Relaxed structures from a DFT study of the aqueous cleavage of the Si-N bond of Si(NH2)2F-NHSiH3 (a cluster model of silicon nitride) by HF2⁻; 2 further explicit waters

They can include metastable forms and fragments. Learned potentials proposed many of the starting structures.

The reactants' complex (3 F, 13 H, 3 N, 2 O and 2 Si atoms, charge -1, singlet), relaxed in B3LYP-D4 in a continuum of water:
23
pbc="F F F"
N -0.288 -1.94 -1.068
Si -0.902 -0.342 -1.09
N 0.178 0.589 -2.038
F -2.406 -0.325 -1.741
N -1.168 0.31 0.455
Si -2.598 1.014 1.132
F 1.007 0.227 2.389
F 2.538 1.721 1.578
O 2.873 0.697 -0.957
O 1.562 -2.151 1.187
H 0.246 -2.258 -1.878
H -0.914 -2.685 -0.763
H 0.405 0.253 -2.975
H 0.006 1.595 -2.078
H -0.372 0.269 1.109
H -2.23 1.603 2.442
H -3.151 2.077 0.254
H -3.682 0.019 1.349
H 1.803 1.015 1.983
H 2.781 1.083 -0.061
H 1.95 0.636 -1.294
H 1.389 -1.311 1.666
H 0.972 -2.097 0.4

The products' complex (3 F, 13 H, 3 N, 2 O and 2 Si atoms, charge -1, singlet), relaxed in B3LYP-D4 in a continuum of water:
23
pbc="F F F"
N 1.13 0.586 -2.141
Si -0.412 1.094 -1.594
N 0.361 1.338 0.205
F -1.045 1.023 -3.175
N 0.824 -1.423 1.295
Si 1.251 -2.63 0.137
F -1.901 -0.63 1.428
F -0.766 2.714 -1.527
O -1.621 0.127 -1.013
O -1.761 1.75 2.358
H 1.274 0.261 -3.091
H -0.321 1.706 0.883
H 1.147 1.993 0.192
H 0.706 0.44 0.596
H -0.18 -1.273 1.482
H 2.623 -2.369 -0.371
H 0.28 -2.553 -0.98
H 1.244 -4.03 0.654
H -1.877 0.806 2.035
H 1.358 -1.384 2.164
H 1.919 0.378 -1.538
H -1.68 -0.145 -0.053
H -2.552 2.22 2.055

An intermediate (3 F, 13 H, 3 N, 2 O and 2 Si atoms, charge -1, singlet), relaxed in B3LYP-D4 in a continuum of water:
23
pbc="F F F"
N 0.454 -0.64 1.635
Si 0.674 -1.276 -0.216
N -0.841 -2.104 -0.092
F 0.933 -1.878 -1.8
N 0.871 0.347 -0.766
Si 1.114 0.85 -2.398
F -1.604 1.178 1.886
F 2.035 -2.056 0.318
O 0.164 2.828 1.013
O -2.77 0.107 -0.208
H 1.283 -0.125 1.947
H 0.342 -1.414 2.297
H -1.219 -2.381 0.812
H -1.06 -2.808 -0.794
H 0.771 2.991 1.749
H 0.024 0.44 -3.323
H 2.392 0.366 -2.984
H 1.159 2.337 -2.392
H -2.381 0.566 0.584
H 0.737 1.12 -0.108
H -0.54 2.22 1.387
H -0.362 0.001 1.764
H -2.176 -0.67 -0.312

An intermediate (3 F, 13 H, 3 N, 2 O and 2 Si atoms, charge -1, singlet), relaxed in B3LYP-D4 in a continuum of water:
23
pbc="F F F"
N -0.901 -1.316 -0.863
Si 0.436 -1.232 0.313
N 1.296 -2.662 0.763
F -0.713 -1.482 1.606
N 0.782 0.359 0.946
Si -0.019 1.153 2.238
F 1.569 -0.968 -1.017
F -0.701 2.644 -1.83
O 1.603 1.29 -2.557
O -2.156 0.986 -0.956
H -1.644 -1.962 -0.595
H -0.615 -1.544 -1.815
H 1.142 -3.101 1.665
H 2.224 -2.854 0.396
H 1.469 0.912 0.438
H 0.148 0.495 3.562
H -1.486 1.321 2.028
H 0.56 2.522 2.353
H -1.356 1.908 -1.422
H 1.585 0.479 -2.007
H 0.798 1.781 -2.296
H -1.642 0.065 -0.915
H -2.379 1.205 -0.037

An intermediate (3 F, 13 H, 3 N, 2 O and 2 Si atoms, charge -1, singlet), relaxed in B3LYP-D4 in a continuum of water:
23
pbc="F F F"
N 1.974 -1.346 1.106
Si 0.498 -1.152 0.262
N -0.227 -2.032 -1.042
F 1.262 -0.081 -0.866
N -0.507 0.319 0.858
Si 0.371 1.472 1.94
F -0.347 -2.102 1.421
F -1.715 1.801 -1.004
O 0.61 2.372 -2.029
O -2.569 -0.526 -1.91
H 2.077 -1.992 1.882
H 2.859 -1.003 0.749
H 0.226 -2 -1.953
H -0.586 -2.965 -0.85
H -1.319 -0.048 1.371
H 1.597 1.911 1.253
H -0.544 2.612 2.167
H 0.656 0.776 3.209
H -2.304 0.383 -1.615
H -0.316 2.238 -1.689
H 1.054 1.567 -1.707
H -0.934 0.881 0.061
H -1.814 -1.086 -1.613

An intermediate (3 F, 13 H, 3 N, 2 O and 2 Si atoms, charge -1, singlet), relaxed in B3LYP-D4 in a continuum of water:
23
pbc="F F F"
N 1.916 -0.908 -1.541
Si 0.842 -0.588 0.139
N -0.026 -0.399 1.727
F 2.05 0.613 0.502
N -0.153 0.658 -0.761
Si 0.289 2.313 -0.899
F 1.882 -1.789 0.83
F -0.169 -1.854 -0.448
O -2.4 -1.583 1.905
O -2.851 0.661 0.231
H 2.575 -1.682 -1.426
H 1.32 -1.138 -2.34
H -1.443 -1.189 1.833
H -0.293 0.572 1.898
H -0.585 0.286 -1.608
H -0.754 3.02 -1.699
H 1.586 2.597 -1.582
H 0.344 2.968 0.434
H -2.865 -0.125 0.819
H -1.907 0.693 -0.071
H -2.389 -2.373 1.345
H 2.464 -0.084 -1.802
H 0.565 -0.669 2.515

An intermediate (3 F, 13 H, 3 N, 2 O and 2 Si atoms, charge -1, singlet), relaxed in B3LYP-D4 in a continuum of water:
23
pbc="F F F"
N -0.956 0.819 1.263
Si -0.559 -1.028 0.785
N 1.092 -0.85 1.509
F -2.099 -1.027 0.004
N 0.152 -0.433 -0.953
Si -0.827 -0.75 -2.414
F -0.321 -2.641 0.287
F -1.312 -1.505 2.241
O 0.392 2.267 -0.676
O 2.478 1.474 0.801
H 0.316 0.626 -0.917
H -1.964 0.966 1.35
H 1.063 -0.858 2.53
H 2.018 0.629 1.082
H 0.242 2.759 -1.495
H 0.059 -0.509 -3.582
H -1.942 0.215 -2.46
H -1.296 -2.147 -2.461
H 1.806 1.884 0.191
H 1.086 -0.841 -1.06
H -0.594 1.508 0.562
H -0.542 1.067 2.165
H 1.708 -1.623 1.249

An intermediate (3 F, 13 H, 3 N, 2 O and 2 Si atoms, charge -1, singlet), relaxed in B3LYP-D4 in a continuum of water:
23
pbc="F F F"
N -0.993 0.702 0.973
Si -0.532 -1.067 0.879
N 1.115 -0.734 1.594
F -2.017 -1.388 0.03
N 0.249 -0.775 -0.993
Si -0.91 -0.571 -2.339
F -0.112 -2.728 0.594
F -1.285 -1.506 2.364
O 0.197 2.44 -0.685
O 2.561 1.283 0.418
H 0.895 0.018 -0.944
H -2.005 0.826 0.925
H 1.033 -0.362 2.542
H 2.055 0.522 0.856
H -0.041 3.327 -0.379
H -0.14 -0.097 -3.518
H -1.924 0.443 -2.005
H -1.498 -1.886 -2.66
H 1.85 1.831 0.025
H 0.847 -1.589 -1.171
H -0.307 1.793 -0.06
H -0.71 1.106 1.868
H 1.672 -1.585 1.687
